Relaxed structures from a DFT study of these cases:
- a (001) superlattice of perovskite SrTiO3 and SrSnO3; 1 and 1 cation planes in turn, stress-free
- perovskite SrSnO3; stress-free

They can include metastable forms, forms that only their symmetry keeps from distorting, and reference structures, such as a clean host or a free molecule. Many lattices were held, and may come from another functional. Learned potentials proposed many of the starting structures, and made any amorphous part.

A crystal, started in the perovskite structure (SnSr2TiO6), loosely relaxed in PBEsol with the lattice free:
{"group": "Pc", "cell": {"a": 7.977, "b": 5.605, "c": 5.591, "beta": 90.33}, "sites": [["O", "2a", 0.2321, 0.4418, 0.3066], ["O", "2a", 0.2691, 0.0584, 0.6899], ["O", "2a", 0.5099, 0.2854, 0.9959], ["O", "2a", 0.7356, 0.0081, 0.2498], ["O", "2a", 0.7666, 0.4955, 0.7374], ["O", "2a", 0.9922, 0.2144, 0.9913], ["Sn", "2a", 0.2513, 0.2499, 0.999], ["Sr", "2a", 0.5154, 0.2531, 0.4982], ["Sr", "2a", 0.9884, 0.2478, 0.512], ["Ti", "2a", 0.7515, 0.2502, 0.0141]]}

A crystal, started in the perovskite structure (24 O, 4 Sn, 8 Sr and 4 Ti atoms), relaxed in PBEsol with the lattice free:
40
Lattice="7.9262 -0.0003 0.02 -0.0003 7.9029 -0.0036 0.0201 -0.0036 7.978" pbc="T T T"
Sr 0.042 0.013 0.108
Sr 3.963 0.011 0.101
O 1.972 1.757 0.062
O 5.988 2.156 0.071
Sr 0 3.962 0.09
Sr 4.005 3.964 0.117
O 5.935 5.709 0.071
O 2.024 6.108 0.06
O 1.954 3.918 1.811
O 5.916 7.87 1.819
O 0.038 1.895 2.007
Ti 1.94 2.032 1.983
O 4.002 2.015 1.967
Ti 5.906 2.033 2.002
O 4.001 5.846 2.015
O 0.038 5.966 1.956
Ti 1.943 5.985 1.99
Ti 5.902 5.983 1.991
O 6.028 3.918 2.166
O 2.064 7.87 2.154
Sr 3.948 0.026 3.897
Sr 7.882 0.019 3.877
O 5.957 1.754 3.92
O 2.054 2.147 3.91
Sr 3.919 3.971 3.865
Sr 7.911 3.977 3.905
O 1.993 5.706 3.908
O 6.017 6.098 3.918
O 5.517 3.944 5.772
O 1.554 7.896 5.76
O 0.027 2.441 5.941
O 3.99 6.392 5.949
O 3.99 1.501 6.012
Sn 2.006 1.971 5.977
Sn 5.97 1.97 5.985
O 0.027 5.453 6
Sn 2.006 5.922 5.973
Sn 5.969 5.923 5.985
O 2.468 3.945 6.173
O 6.431 7.896 6.181

A crystal, started in the perovskite structure (24 O, 4 Sn, 8 Sr and 4 Ti atoms), relaxed in r2SCAN+rVV10 with the lattice free:
40
Lattice="7.9126 0.0011 0.0146 0.0011 7.9019 -0.0052 0.0145 -0.0053 7.9898" pbc="T T T"
Sr 0.025 0.01 0.093
Sr 3.957 0.005 0.095
O 1.954 1.834 0.055
O 5.993 2.089 0.062
Sr 0.002 3.955 0.085
Sr 3.982 3.961 0.097
O 5.911 5.785 0.06
O 2.038 6.04 0.052
O 1.936 3.923 1.873
O 0.036 5.979 1.944
O 5.893 7.875 1.878
O 0.036 1.888 2.021
Ti 1.942 2.02 1.986
O 3.992 2.028 1.954
Ti 5.903 2.023 1.997
O 3.993 5.84 2.026
Ti 1.947 5.974 1.987
Ti 5.899 5.971 1.991
O 6.029 3.924 2.105
O 2.073 7.875 2.095
Sr 3.948 0.023 3.897
Sr 7.884 0.017 3.893
O 5.928 1.828 3.927
O 2.057 2.08 3.92
Sr 3.928 3.967 3.883
Sr 7.904 3.975 3.902
O 1.972 5.778 3.917
O 6.013 6.032 3.924
O 1.554 7.895 5.845
O 0.022 2.42 5.935
O 5.51 3.944 5.855
O 3.979 6.372 5.94
O 3.978 1.52 6.03
Sn 1.998 1.97 5.983
Sn 5.955 1.97 5.989
O 0.022 5.471 6.02
Sn 1.999 5.921 5.98
Sn 5.955 5.922 5.988
O 2.446 3.944 6.108
O 6.403 7.895 6.113

A crystal, started in the perovskite structure (24 O, 4 Sn, 8 Sr and 4 Ti atoms), relaxed in LDA with the lattice free:
40
Lattice="7.8388 -0.0011 0.0239 -0.0011 7.8117 0.0011 0.0239 0.0011 7.9166" pbc="T T T"
Sr 0.057 0.006 0.115
Sr 3.943 0.007 0.101
O 1.965 1.748 0.064
O 5.87 2.141 0.076
Sr 0.023 3.914 0.09
Sr 3.976 3.911 0.127
O 5.884 5.653 0.077
O 1.95 6.047 0.064
O 1.912 3.895 1.803
O 5.831 7.8 1.816
O 0.01 1.882 1.961
Ti 1.981 1.974 1.971
O 3.929 2.005 1.985
Ti 5.902 1.973 1.987
O 3.929 5.787 1.974
O 0.009 5.912 1.974
Ti 1.982 5.88 1.976
Ti 5.899 5.879 1.984
O 2.027 7.8 2.145
O 5.947 3.894 2.156
Sr 7.813 0.003 3.844
Sr 3.893 3.91 3.832
Sr 3.929 0.004 3.855
O 5.909 1.748 3.895
O 1.977 2.143 3.883
Sr 7.848 3.91 3.867
O 1.989 5.655 3.883
O 5.896 6.048 3.896
O 5.437 3.904 5.74
O 1.517 7.81 5.728
O 3.944 1.474 5.93
Sn 1.985 1.952 5.932
Sn 5.904 1.952 5.943
O 0.025 2.431 5.933
O 0.024 5.38 5.919
Sn 1.984 5.858 5.932
Sn 5.903 5.857 5.944
O 3.944 6.337 5.945
O 2.45 3.904 6.139
O 6.369 7.81 6.151
